Relaxed structures from a DFT study of an adatom of W on free-standing monolayer 2H-MoSe2

They can include metastable forms and reference structures, such as a clean host or a free molecule. Learned potentials proposed many of the starting structures, and made any amorphous part.

A slab (Mo36Se72W, charge +2), relaxed in r2SCAN+rVV10:
109
Lattice="19.822 0 0 -9.911 17.1663 0 0 0 19" pbc="T T F"
Se -0.03 1.948 7.133
Se 3.309 1.898 7.135
Se 6.618 1.907 7.129
Se 9.926 1.906 7.143
Se 1.652 4.772 7.135
Se 4.961 4.766 7.124
Se 8.268 4.763 7.125
Se 11.572 4.756 7.143
Se -3.309 7.622 7.146
Se -0.004 7.629 7.133
Se 3.305 7.628 7.126
Se 6.612 7.626 7.124
Se 9.917 7.62 7.129
Se 13.216 7.617 7.139
Se -4.964 10.489 7.143
Se -1.657 10.493 7.136
Se 1.65 10.494 7.133
Se 4.952 10.488 7.135
Se 8.27 10.49 7.135
Se 11.55 10.482 7.147
Se 9.95 13.331 7.129
Se -3.307 13.359 7.143
Se 0.004 13.359 7.146
Se 6.557 13.357 7.133
Se -8.222 16.189 7.129
Se -4.954 16.228 7.147
Se -1.641 16.217 7.139
Se 13.234 1.896 7.174
Se 14.875 4.743 7.166
Se -1.661 4.763 7.158
Se -6.608 13.352 7.155
Se 3.304 13.362 7.158
Se 1.678 16.218 7.166
Se 8.237 16.225 7.214
Se 16.536 1.81 7.305
Se 5.049 16.246 7.305
Mo 3.303 0.009 8.809
Mo 6.618 0.007 8.798
Mo 9.914 0.002 8.806
Mo 1.658 2.856 8.789
Mo 4.964 2.861 8.788
Mo 8.264 2.862 8.792
Mo 11.566 2.859 8.816
Mo -3.303 5.723 8.818
Mo 0.002 5.727 8.799
Mo 3.31 5.721 8.786
Mo 6.614 5.718 8.782
Mo 9.913 5.717 8.792
Mo 13.214 5.718 8.807
Mo -1.654 8.586 8.796
Mo 1.654 8.582 8.787
Mo 4.959 8.578 8.786
Mo 8.263 8.575 8.788
Mo 11.562 8.57 8.798
Mo 14.86 8.581 8.801
Mo -3.31 11.447 8.797
Mo -0.004 11.444 8.796
Mo 3.3 11.439 8.799
Mo 6.614 11.441 8.789
Mo 9.902 11.44 8.809
Mo 13.204 11.444 8.807
Mo 8.296 14.245 8.757
Mo -8.244 14.297 8.832
Mo -4.961 14.314 8.807
Mo -1.653 14.312 8.8
Mo 1.651 14.304 8.818
Mo -9.841 17.164 8.757
Mo 13.205 0.012 8.854
Mo -1.637 2.889 8.854
Mo 14.851 2.863 8.854
Mo 4.938 14.278 8.854
Mo 6.716 17.104 9.073
Se 1.663 4.769 10.449
Se 4.964 4.773 10.443
Se 8.259 4.768 10.449
Se 3.307 7.627 10.445
Se 6.608 7.619 10.443
Se 4.96 10.48 10.449
Se 0.02 1.905 10.46
Se 3.319 1.931 10.453
Se 6.616 1.917 10.453
Se 9.903 1.912 10.463
Se 13.192 1.92 10.511
Se 16.522 2.028 10.536
Se -1.636 4.813 10.489
Se 11.555 4.773 10.463
Se 14.858 4.795 10.486
Se -3.304 7.642 10.463
Se 0.006 7.639 10.452
Se 9.907 7.617 10.453
Se 13.212 7.625 10.462
Se -4.957 10.487 10.458
Se -1.655 10.492 10.455
Se 1.647 10.481 10.452
Se 8.246 10.465 10.453
Se 11.561 10.466 10.459
Se -6.579 13.335 10.478
Se -0.011 13.345 10.462
Se 3.273 13.315 10.489
Se 6.619 13.335 10.46
Se -3.301 13.354 10.458
Se 4.853 16.148 10.536
Se -4.935 16.226 10.458
Se -1.65 16.216 10.461
Se 1.624 16.206 10.486
Se 9.974 13.322 10.58
Se -8.202 16.172 10.58
W 9.125 15.713 10.66
Se 7.458 16.675 11.876

A slab (Mo36Se72W), relaxed in r2SCAN+rVV10:
109
Lattice="19.822 0 0 -9.911 17.1663 0 0 0 19" pbc="T T F"
Se -0.001 2.129 7.476
Se 9.912 1.942 7.642
Se -1.627 16.192 7.622
Se 1.63 16.192 7.623
Se 3.349 1.87 7.7
Se 6.627 1.939 7.653
Se 13.197 1.938 7.654
Se 16.474 1.867 7.701
Se -1.678 4.762 7.704
Se 1.678 4.762 7.703
Se 4.973 4.794 7.7
Se 8.27 4.827 7.692
Se 11.553 4.826 7.692
Se 14.85 4.793 7.701
Se -3.316 7.62 7.718
Se 0 7.597 7.704
Se 3.317 7.621 7.718
Se 6.635 7.681 7.746
Se 13.187 7.68 7.746
Se -1.655 10.45 7.697
Se 1.656 10.45 7.698
Se -3.291 13.312 7.688
Se 0.001 13.306 7.654
Se 3.293 13.312 7.69
Se -8.08 16.121 7.713
Se 8.091 16.119 7.725
Se -4.896 16.185 7.711
Se 4.901 16.184 7.715
Se 9.911 7.706 7.763
Se -4.973 10.484 7.751
Se 4.973 10.485 7.753
Se 8.307 10.582 7.836
Se 11.513 10.581 7.834
Se -6.599 13.34 7.802
Se 6.599 13.34 7.807
Se 9.909 13.533 8.034
Mo 0.011 0.072 8.894
Mo 6.691 0.014 9.297
Mo 9.912 0.005 9.279
Mo 13.134 0.013 9.299
Mo 1.673 2.809 9.313
Mo 18.148 2.809 9.314
Mo 4.985 2.873 9.338
Mo 8.273 2.889 9.315
Mo 11.551 2.889 9.315
Mo 14.838 2.872 9.339
Mo 0 11.414 9.34
Mo -1.625 14.289 9.31
Mo 1.625 14.289 9.311
Mo 0 5.686 9.354
Mo 3.315 5.712 9.368
Mo 6.621 5.744 9.369
Mo 13.202 5.744 9.369
Mo 16.507 5.712 9.369
Mo 9.912 5.757 9.373
Mo -4.948 8.572 9.396
Mo -1.648 8.552 9.366
Mo 1.647 8.552 9.367
Mo 4.947 8.572 9.397
Mo 8.264 8.627 9.441
Mo 11.559 8.627 9.44
Mo -3.276 11.422 9.37
Mo 3.276 11.422 9.372
Mo -4.874 14.269 9.395
Mo 4.874 14.268 9.4
Mo -6.487 17.156 9.415
Mo 6.49 17.156 9.418
Mo -6.579 11.439 9.453
Mo 6.578 11.439 9.457
Mo 9.911 11.533 9.54
Mo -8.025 14.36 9.625
Mo 8.02 14.352 9.634
Se 0 1.641 10.89
W 9.911 16.151 10.94
Se 3.344 1.929 11.006
Se 6.65 1.917 10.973
Se 9.912 1.909 10.956
Se 13.173 1.917 10.974
Se 16.48 1.928 11.008
Se -1.651 4.701 10.993
Se 1.651 4.701 10.993
Se 4.974 4.763 11.016
Se 8.269 4.768 11.01
Se 11.554 4.768 11.01
Se 14.848 4.763 11.017
Se -3.287 7.601 11.038
Se 0 7.584 11.021
Se 3.287 7.6 11.039
Se -1.627 10.461 11.018
Se 1.626 10.461 11.019
Se -3.208 13.331 11.021
Se -0.001 13.337 10.979
Se 3.206 13.33 11.024
Se -4.746 16.224 10.999
Se -1.597 16.212 10.956
Se 1.599 16.212 10.957
Se 4.748 16.225 11.002
Se 6.6 7.625 11.058
Se 9.912 7.633 11.075
Se 13.223 7.626 11.058
Se -4.896 10.459 11.063
Se 4.894 10.456 11.066
Se 8.241 10.514 11.137
Se 11.583 10.515 11.136
Se -6.408 13.271 11.16
Se 6.403 13.266 11.168
Se 9.912 13.536 11.252
Se -7.583 16.074 11.519
Se 7.584 16.072 11.524

A slab (Mo36Se72W, net moment 2 μB), relaxed in r2SCAN+rVV10:
109
Lattice="19.822 0 0 -9.911 17.1663 0 0 0 19" pbc="T T F"
Se 0 2.106 7.467
Se 6.618 1.937 7.612
Se 9.911 1.939 7.598
Se 13.205 1.937 7.612
Se 8.267 4.819 7.645
Se 11.556 4.819 7.645
Se -3.294 13.316 7.641
Se 0.001 13.31 7.609
Se 3.296 13.316 7.641
Se -1.632 16.194 7.578
Se 1.634 16.194 7.578
Se 3.333 1.864 7.673
Se 16.49 1.864 7.672
Se -1.672 4.758 7.671
Se 1.673 4.758 7.671
Se 4.966 4.785 7.661
Se 14.857 4.786 7.661
Se -3.313 7.619 7.675
Se 0 7.597 7.665
Se 3.314 7.618 7.675
Se 6.63 7.671 7.695
Se 9.912 7.695 7.707
Se 13.193 7.671 7.695
Se -4.969 10.484 7.696
Se -1.655 10.453 7.652
Se 1.656 10.453 7.652
Se 4.97 10.483 7.696
Se -6.591 13.339 7.727
Se 6.593 13.339 7.726
Se -8.12 16.138 7.669
Se 8.122 16.138 7.669
Se -4.917 16.193 7.67
Se 4.918 16.193 7.669
Se 8.301 10.565 7.766
Se 11.522 10.565 7.766
Se 9.912 13.486 7.909
Mo 0.002 0.067 8.934
Mo 9.912 0.004 9.234
Mo 6.682 0.013 9.254
Mo 13.141 0.012 9.254
Mo 1.669 2.811 9.29
Mo 18.154 2.811 9.29
Mo 4.979 2.866 9.303
Mo 8.27 2.885 9.271
Mo 11.553 2.885 9.27
Mo 14.844 2.866 9.302
Mo 0.001 5.692 9.32
Mo 3.315 5.713 9.33
Mo 6.619 5.739 9.323
Mo 13.204 5.739 9.323
Mo 16.508 5.713 9.33
Mo 9.912 5.752 9.322
Mo -4.949 8.575 9.347
Mo -1.647 8.557 9.324
Mo 1.648 8.557 9.323
Mo 4.95 8.575 9.347
Mo -3.28 11.425 9.321
Mo 0.001 11.418 9.294
Mo 3.281 11.425 9.321
Mo -4.888 14.277 9.342
Mo -1.629 14.292 9.264
Mo 1.63 14.292 9.264
Mo 4.89 14.277 9.341
Mo 8.263 8.62 9.382
Mo 11.56 8.62 9.382
Mo -6.582 11.445 9.39
Mo 6.583 11.445 9.39
Mo -6.515 17.141 9.383
Mo 6.516 17.142 9.382
Mo 9.912 11.52 9.462
Mo -8.067 14.332 9.501
Mo 8.068 14.332 9.501
Se 0 1.706 10.914
Se 6.649 1.913 10.933
Se 9.912 1.906 10.91
Se 13.174 1.913 10.932
Se 0.001 13.341 10.932
Se -1.601 16.212 10.911
Se 1.603 16.212 10.911
Se 3.339 1.92 10.974
Se 16.484 1.92 10.974
Se -1.653 4.713 10.962
Se 1.654 4.713 10.962
Se 4.975 4.762 10.976
Se 8.269 4.766 10.963
Se 11.554 4.766 10.963
Se 14.848 4.762 10.975
Se -3.291 7.608 10.994
Se 0 7.594 10.982
Se 3.292 7.608 10.994
Se 6.603 7.627 11.006
Se 9.911 7.633 11.019
Se 13.22 7.627 11.006
Se -4.907 10.468 11.01
Se -1.63 10.468 10.972
Se 1.631 10.469 10.972
Se 4.908 10.468 11.01
Se -3.222 13.335 10.97
Se 3.224 13.335 10.97
Se -4.759 16.22 10.953
Se 4.761 16.22 10.953
W 9.913 16.221 11.008
Se 8.244 10.514 11.068
Se 11.579 10.514 11.069
Se -6.449 13.291 11.091
Se 6.45 13.291 11.091
Se 9.911 13.523 11.159
Se -7.595 16.072 11.532
Se 7.598 16.072 11.53

A slab (Mo36Se72W, net moment 6 μB), relaxed in r2SCAN+rVV10:
109
Lattice="19.822 0 0 -9.911 17.1663 0 0 0 19" pbc="T T F"
Se 9.913 1.907 7.043
Se 4.956 4.765 7.05
Se 8.26 4.767 7.042
Se 11.564 4.768 7.042
Se 14.867 4.767 7.05
Se -3.303 7.629 7.045
Se 3.303 7.628 7.044
Se 6.608 7.628 7.042
Se 9.911 7.628 7.042
Se 13.214 7.629 7.043
Se -4.956 10.491 7.045
Se -1.652 10.491 7.045
Se 1.652 10.49 7.044
Se 4.956 10.491 7.044
Se 8.261 10.491 7.048
Se 11.561 10.491 7.049
Se 0.001 13.352 7.045
Se -1.652 16.213 7.046
Se 1.654 16.213 7.045
Se 0.001 1.881 7.136
Se 3.303 1.905 7.071
Se 6.606 1.907 7.05
Se 13.219 1.908 7.05
Se 16.522 1.907 7.071
Se -1.652 4.758 7.062
Se 1.654 4.757 7.062
Se 0 7.622 7.051
Se -6.616 13.356 7.062
Se -3.309 13.356 7.052
Se 3.311 13.356 7.051
Se 6.617 13.356 7.061
Se 9.912 13.353 7.07
Se -8.281 16.225 7.136
Se -4.964 16.218 7.063
Se 4.966 16.219 7.063
Se 8.282 16.226 7.135
Mo 3.326 0.014 8.742
Mo 6.616 0 8.709
Mo 9.912 0 8.701
Mo 13.209 0.001 8.709
Mo 16.498 0.015 8.741
Mo 1.678 2.873 8.74
Mo 4.964 2.864 8.716
Mo 8.263 2.862 8.702
Mo 11.562 2.862 8.702
Mo 14.861 2.866 8.716
Mo 18.148 2.873 8.741
Mo -3.308 5.729 8.708
Mo 0.001 5.721 8.717
Mo 3.309 5.728 8.708
Mo 6.611 5.723 8.701
Mo 9.912 5.721 8.699
Mo 13.213 5.724 8.701
Mo -4.956 8.583 8.7
Mo -1.653 8.584 8.703
Mo 1.653 8.583 8.702
Mo 4.956 8.582 8.699
Mo 8.259 8.579 8.7
Mo 11.562 8.58 8.701
Mo -6.605 11.437 8.708
Mo -3.304 11.444 8.703
Mo 0 11.444 8.701
Mo 3.304 11.443 8.702
Mo 6.605 11.436 8.707
Mo 9.911 11.434 8.714
Mo -4.956 14.305 8.718
Mo -1.65 14.305 8.704
Mo 1.652 14.306 8.703
Mo 4.957 14.305 8.717
Mo 8.261 14.278 8.74
Mo 11.562 14.278 8.741
Mo 0.001 -0.001 8.812
Se 3.332 1.923 10.397
Se 6.621 1.91 10.366
Se 9.913 1.908 10.359
Se 13.204 1.911 10.366
Se 16.492 1.923 10.397
Se -1.665 4.798 10.38
Se 1.666 4.798 10.38
Se 4.965 4.777 10.365
Se 8.263 4.769 10.357
Se 11.561 4.77 10.357
Se 14.858 4.779 10.365
Se -3.307 7.637 10.361
Se 0 7.636 10.363
Se 3.307 7.636 10.361
Se 6.609 7.628 10.357
Se 9.911 7.626 10.357
Se 13.214 7.629 10.358
Se -4.951 10.484 10.362
Se -1.651 10.491 10.36
Se 1.651 10.49 10.359
Se 4.951 10.484 10.36
Se 8.256 10.477 10.364
Se 11.566 10.478 10.365
Se -6.588 13.324 10.381
Se -3.297 13.348 10.365
Se 3.299 13.348 10.364
Se 6.589 13.324 10.38
Se 9.911 13.319 10.396
Se 0.001 13.35 10.36
Se -4.923 16.209 10.381
Se -1.643 16.211 10.363
Se 1.646 16.212 10.362
Se 4.925 16.209 10.38
Se 0.001 2.024 10.48
Se -8.159 16.154 10.48
Se 8.16 16.153 10.48
W -0.001 0.002 11.958

A slab (Mo36Se72W, charge +1, net moment 1 μB), relaxed in r2SCAN+rVV10:
109
Lattice="19.822 0 0 -9.911 17.1663 0 0 0 19" pbc="T T F"
Se 0.001 2.074 7.483
Se 6.623 1.941 7.607
Se 9.911 1.943 7.591
Se 13.199 1.941 7.603
Se 8.268 4.824 7.644
Se 11.554 4.824 7.642
Se -3.299 13.316 7.64
Se -0.001 13.309 7.606
Se 3.299 13.315 7.638
Se -1.631 16.195 7.572
Se 1.631 16.195 7.57
Se 3.342 1.872 7.666
Se 16.482 1.872 7.662
Se -1.672 4.748 7.672
Se 1.674 4.747 7.673
Se 4.97 4.789 7.662
Se 14.853 4.789 7.658
Se -3.316 7.617 7.676
Se 0 7.591 7.667
Se 3.317 7.615 7.678
Se 6.633 7.674 7.699
Se 9.911 7.698 7.712
Se 13.189 7.675 7.698
Se -4.978 10.487 7.701
Se -1.658 10.451 7.653
Se 1.657 10.45 7.652
Se 4.978 10.485 7.701
Se -6.61 13.349 7.749
Se 6.61 13.346 7.746
Se -8.091 16.128 7.652
Se 8.098 16.127 7.653
Se -4.907 16.195 7.664
Se 4.909 16.194 7.66
Se 8.309 10.567 7.777
Se 11.514 10.568 7.776
Se 9.912 13.489 7.939
Mo 0.005 0.01 8.9
Mo 6.687 0.018 9.25
Mo 9.912 0.006 9.229
Mo 13.137 0.017 9.246
Mo 1.679 2.799 9.296
Mo 18.143 2.798 9.294
Mo 4.986 2.867 9.302
Mo 8.272 2.888 9.268
Mo 11.551 2.888 9.266
Mo 14.838 2.866 9.297
Mo 0 5.68 9.322
Mo 3.314 5.707 9.332
Mo 6.621 5.741 9.326
Mo 13.202 5.741 9.323
Mo 16.508 5.707 9.329
Mo 9.912 5.754 9.325
Mo -1.649 8.554 9.324
Mo 1.649 8.553 9.325
Mo -3.284 11.427 9.322
Mo 0 11.418 9.293
Mo 3.284 11.427 9.321
Mo -4.89 14.283 9.342
Mo -1.631 14.294 9.261
Mo 1.631 14.294 9.26
Mo 4.89 14.281 9.339
Mo -4.953 8.575 9.35
Mo 4.953 8.574 9.352
Mo 8.265 8.62 9.392
Mo 11.558 8.621 9.391
Mo -6.594 11.445 9.399
Mo 6.593 11.444 9.398
Mo -6.508 17.151 9.373
Mo 6.509 17.151 9.368
Mo 9.912 11.52 9.483
Mo -8.083 14.375 9.54
Mo 8.079 14.369 9.538
Se 0 1.647 10.877
Se 6.656 1.915 10.933
Se 9.913 1.907 10.908
Se 13.168 1.915 10.928
Se 0.001 13.343 10.929
Se -1.598 16.214 10.908
Se 1.601 16.214 10.906
Se 4.752 16.227 10.946
Se 3.351 1.922 10.976
Se 16.471 1.921 10.973
Se -1.654 4.704 10.963
Se 1.653 4.704 10.965
Se 4.977 4.762 10.978
Se 8.271 4.765 10.965
Se 11.554 4.765 10.964
Se 14.845 4.761 10.974
Se -3.292 7.604 10.995
Se 0 7.589 10.981
Se 3.292 7.604 10.996
Se 6.602 7.624 11.014
Se 9.912 7.628 11.028
Se 13.221 7.623 11.012
Se -4.908 10.468 11.014
Se -1.631 10.468 10.972
Se 1.631 10.468 10.972
Se 4.907 10.468 11.014
Se -3.222 13.338 10.971
Se 3.222 13.338 10.968
Se -4.749 16.228 10.95
W 9.914 16.175 11.006
Se 8.242 10.509 11.084
Se 11.58 10.509 11.084
Se -6.45 13.293 11.089
Se 6.446 13.291 11.089
Se 9.909 13.527 11.209
Se -7.574 16.082 11.517
Se 7.579 16.08 11.505

A slab (Mo36Se72W, charge +1, net moment 3 μB), relaxed in r2SCAN+rVV10:
109
Lattice="19.822 0 0 -9.911 17.1663 0 0 0 19" pbc="T T F"
Se 0.05 2.159 7.459
Se 6.619 1.94 7.639
Se 9.906 1.94 7.618
Se 13.192 1.934 7.62
Se -0.001 13.312 7.633
Se -1.636 16.197 7.604
Se 1.625 16.193 7.599
Se 3.346 1.869 7.699
Se 16.475 1.871 7.653
Se -1.67 4.771 7.661
Se 1.695 4.788 7.68
Se 4.975 4.789 7.685
Se 8.267 4.819 7.668
Se 11.55 4.819 7.657
Se 14.849 4.792 7.656
Se -3.312 7.625 7.676
Se 0.006 7.603 7.676
Se 3.321 7.624 7.698
Se 6.632 7.669 7.72
Se 9.909 7.691 7.724
Se 13.19 7.671 7.703
Se -4.968 10.484 7.708
Se -1.653 10.457 7.667
Se 1.657 10.455 7.673
Se 4.969 10.478 7.721
Se -6.591 13.34 7.747
Se -3.296 13.321 7.664
Se 3.292 13.313 7.664
Se 6.584 13.32 7.744
Se 8.086 16.111 7.68
Se -8.147 16.153 7.727
Se -4.92 16.197 7.701
Se 4.895 16.186 7.677
Se 8.299 10.556 7.788
Se 11.522 10.558 7.781
Se 9.92 13.467 7.92
Mo 19.733 0.137 8.899
Mo 6.681 0.016 9.283
Mo 9.909 0.007 9.259
Mo 13.137 0.013 9.271
Mo 1.671 2.837 9.299
Mo 18.161 2.801 9.267
Mo 4.982 2.872 9.331
Mo 8.272 2.886 9.297
Mo 11.551 2.887 9.286
Mo 14.842 2.871 9.298
Mo 0.005 5.692 9.328
Mo 13.203 5.738 9.329
Mo 16.507 5.713 9.324
Mo 9.913 5.751 9.342
Mo -1.648 8.555 9.333
Mo 1.65 8.557 9.344
Mo -3.282 11.424 9.338
Mo 0 11.418 9.316
Mo 3.282 11.423 9.346
Mo -1.631 14.294 9.289
Mo 1.629 14.294 9.288
Mo 3.324 5.718 9.355
Mo 6.622 5.74 9.35
Mo -4.948 8.571 9.354
Mo 4.953 8.574 9.374
Mo 8.265 8.615 9.406
Mo 11.561 8.615 9.397
Mo -6.582 11.437 9.407
Mo 6.582 11.435 9.416
Mo -4.892 14.277 9.367
Mo 4.89 14.278 9.359
Mo -6.512 17.146 9.418
Mo 6.496 17.159 9.373
Mo 9.914 11.509 9.483
Mo -8.067 14.312 9.537
Mo 8.07 14.305 9.516
Se -0.001 1.726 10.915
Se 9.917 1.91 10.935
Se 13.178 1.92 10.942
Se -1.6 16.212 10.939
Se 1.603 16.215 10.935
W 9.955 16.233 10.906
Se 3.34 1.927 11.001
Se 6.653 1.917 10.963
Se 16.477 1.927 10.965
Se -1.656 4.701 10.953
Se 1.654 4.727 10.982
Se 4.98 4.766 11.006
Se 8.275 4.768 10.989
Se 11.56 4.767 10.979
Se 14.852 4.762 10.975
Se -3.291 7.599 10.999
Se -0.004 7.59 10.994
Se 3.293 7.612 11.02
Se 6.607 7.626 11.035
Se 9.917 7.629 11.041
Se 13.225 7.621 11.017
Se -4.904 10.457 11.024
Se -1.633 10.463 10.988
Se 1.629 10.468 10.995
Se 4.906 10.465 11.038
Se -3.222 13.331 10.993
Se 0 13.34 10.956
Se 3.225 13.338 10.993
Se -4.75 16.218 10.984
Se 4.767 16.227 10.968
Se 8.246 10.506 11.093
Se 11.583 10.502 11.088
Se -6.441 13.267 11.118
Se 6.447 13.282 11.112
Se 9.903 13.505 11.176
Se -7.584 16.043 11.541
Se 7.635 16.072 11.469

A slab (Mo36Se72W, charge +1, net moment 5 μB), relaxed in r2SCAN+rVV10:
109
Lattice="19.822 0 0 -9.911 17.1663 0 0 0 19" pbc="T T F"
Se 3.304 1.901 7.133
Se 6.607 1.907 7.115
Se 9.911 1.907 7.115
Se 13.214 1.902 7.132
Se -1.652 4.754 7.129
Se 1.653 4.764 7.12
Se 4.958 4.767 7.116
Se 8.259 4.768 7.115
Se 11.56 4.767 7.116
Se 14.866 4.764 7.119
Se -3.306 7.628 7.116
Se 0.002 7.628 7.116
Se 3.308 7.63 7.119
Se 6.613 7.632 7.132
Se 9.906 7.632 7.132
Se 13.211 7.63 7.119
Se -4.968 10.497 7.13
Se -1.652 10.492 7.116
Se 1.664 10.497 7.129
Se -3.307 13.354 7.12
Se 0.003 13.354 7.119
Se -4.961 16.215 7.133
Se -1.652 16.215 7.116
Se 1.656 16.215 7.132
Se 0.002 1.89 7.156
Se 16.517 1.89 7.155
Se 4.971 10.497 7.154
Se 8.259 10.494 7.171
Se 11.547 10.497 7.156
Se -6.621 13.361 7.156
Se 3.318 13.361 7.154
Se -8.263 16.21 7.173
Se 4.958 16.211 7.171
Se 6.639 13.369 7.262
Se 9.882 13.368 7.262
Se 8.259 16.178 7.262
Mo 3.314 0.005 8.809
Mo 6.612 0.004 8.778
Mo 9.906 0.003 8.778
Mo 13.204 0.006 8.808
Mo 16.483 0.016 8.848
Mo -1.652 2.859 8.806
Mo 1.661 2.87 8.792
Mo 4.961 2.863 8.779
Mo 8.259 2.861 8.773
Mo 11.557 2.863 8.778
Mo 14.858 2.87 8.791
Mo -3.306 5.722 8.777
Mo 0.002 5.722 8.778
Mo 3.306 5.721 8.775
Mo 6.608 5.716 8.778
Mo 9.91 5.716 8.778
Mo 13.213 5.721 8.774
Mo -4.956 8.581 8.777
Mo -1.652 8.583 8.772
Mo 1.653 8.581 8.777
Mo 4.952 8.571 8.791
Mo 8.26 8.57 8.808
Mo 11.567 8.57 8.792
Mo -6.608 11.444 8.807
Mo -3.302 11.445 8.777
Mo -0.001 11.445 8.777
Mo 3.305 11.445 8.805
Mo 6.61 11.406 8.848
Mo 9.907 11.405 8.849
Mo -4.943 14.308 8.792
Mo -1.652 14.307 8.775
Mo 1.64 14.308 8.791
Mo 4.924 14.327 8.848
Mo 0.034 0.016 8.85
Mo -8.228 14.327 8.851
Mo 8.262 14.306 8.956
Se 6.614 1.911 10.435
Se 9.905 1.911 10.434
Se 13.197 1.926 10.449
Se -1.652 4.784 10.443
Se 1.657 4.783 10.44
Se 4.957 4.767 10.435
Se 8.259 4.761 10.434
Se 11.561 4.767 10.434
Se 14.861 4.782 10.439
Se -3.301 7.631 10.433
Se -0.002 7.631 10.433
Se 3.294 7.618 10.439
Se 6.6 7.605 10.449
Se 9.919 7.605 10.45
Se 13.225 7.617 10.439
Se -4.942 10.482 10.443
Se -1.652 10.487 10.432
Se 1.639 10.483 10.442
Se -3.288 13.349 10.44
Se -0.014 13.349 10.439
Se -1.652 16.214 10.434
Se 1.627 16.218 10.449
Se 3.321 1.926 10.45
Se 0.023 1.957 10.473
Se 16.495 1.956 10.472
Se 4.924 10.447 10.472
Se 8.258 10.442 10.499
Se 11.594 10.445 10.472
Se -6.552 13.346 10.473
Se 3.25 13.346 10.471
Se -8.218 16.237 10.5
Se -4.93 16.218 10.45
Se 4.913 16.236 10.498
Se 6.463 13.268 10.583
Se 10.063 13.262 10.589
Se 8.257 16.387 10.588
W 8.271 14.309 11.885

A slab (Mo36Se72W, charge +2), relaxed in HSE06:
109
Lattice="19.6876 0 0 -9.8438 17.05 0 0 0 19" pbc="T T F"
Se -0.032 1.933 7.149
Se 3.286 1.886 7.146
Se 6.573 1.894 7.138
Se 1.639 4.741 7.144
Se 4.926 4.735 7.132
Se 8.212 4.731 7.134
Se -0.006 7.579 7.142
Se 3.281 7.578 7.133
Se 6.566 7.575 7.132
Se 9.849 7.569 7.138
Se 13.126 7.566 7.148
Se -1.648 10.423 7.144
Se 1.637 10.423 7.141
Se 4.917 10.418 7.144
Se 8.213 10.42 7.146
Se 9.877 13.241 7.144
Se 6.513 13.269 7.149
Se -8.169 16.083 7.143
Se -1.63 16.108 7.148
Se 9.86 1.893 7.154
Se 13.146 1.882 7.187
Se -1.65 4.731 7.169
Se 11.494 4.723 7.154
Se 14.774 4.708 7.178
Se -3.287 7.57 7.156
Se -4.932 10.419 7.152
Se 11.469 10.413 7.158
Se -6.567 13.264 7.166
Se -3.286 13.27 7.152
Se 0.004 13.27 7.156
Se 3.281 13.272 7.169
Se -4.923 16.119 7.158
Se 1.669 16.11 7.178
Se 8.18 16.116 7.241
Se 16.426 1.792 7.325
Se 5.02 16.137 7.325
Mo 0.073 0.002 8.773
Mo 3.279 0.013 8.814
Mo 6.572 0.007 8.8
Mo 9.846 0.002 8.81
Mo 1.648 2.84 8.794
Mo 4.93 2.843 8.79
Mo 8.208 2.843 8.794
Mo 11.489 2.84 8.82
Mo -3.28 5.685 8.822
Mo 0.002 5.691 8.802
Mo 3.287 5.684 8.787
Mo 6.569 5.68 8.783
Mo 9.845 5.679 8.794
Mo 13.124 5.68 8.81
Mo -1.644 8.529 8.797
Mo 1.641 8.525 8.788
Mo 4.924 8.519 8.787
Mo 8.206 8.518 8.79
Mo 11.483 8.513 8.8
Mo 14.758 8.523 8.803
Mo -3.288 11.371 8.799
Mo -0.005 11.367 8.797
Mo 3.275 11.362 8.801
Mo 6.568 11.361 8.794
Mo 9.832 11.362 8.814
Mo 13.114 11.368 8.81
Mo 8.238 14.145 8.773
Mo -8.191 14.201 8.839
Mo -4.929 14.217 8.81
Mo -1.643 14.215 8.802
Mo 1.64 14.206 8.822
Mo 13.116 0.013 8.862
Mo 14.751 2.843 8.862
Mo -1.625 2.873 8.863
Mo 4.902 14.178 8.863
Mo 6.671 16.988 9.089
Se 6.57 1.904 10.448
Se 1.652 4.742 10.444
Se 4.931 4.742 10.437
Se 8.202 4.737 10.443
Se 0.005 7.59 10.447
Se 3.284 7.576 10.439
Se 6.562 7.567 10.437
Se 9.839 7.566 10.448
Se -1.645 10.422 10.449
Se 1.633 10.409 10.447
Se 4.923 10.407 10.444
Se 0.025 1.901 10.463
Se 3.299 1.923 10.451
Se 9.834 1.899 10.459
Se 13.099 1.909 10.511
Se 16.413 2.024 10.538
Se 11.476 4.742 10.459
Se -1.624 4.787 10.487
Se 14.756 4.766 10.484
Se -3.282 7.592 10.458
Se 13.122 7.575 10.457
Se -4.923 10.416 10.453
Se 8.187 10.391 10.451
Se 11.483 10.394 10.454
Se -6.534 13.245 10.475
Se 3.246 13.221 10.487
Se 6.569 13.236 10.461
Se -3.279 13.264 10.453
Se -0.013 13.255 10.458
Se 4.813 16.032 10.538
Se -4.901 16.117 10.454
Se -1.64 16.106 10.457
Se 1.61 16.096 10.483
Se 9.911 13.23 10.579
Se -8.141 16.061 10.577
W 9.057 15.611 10.677
Se 7.379 16.577 11.868
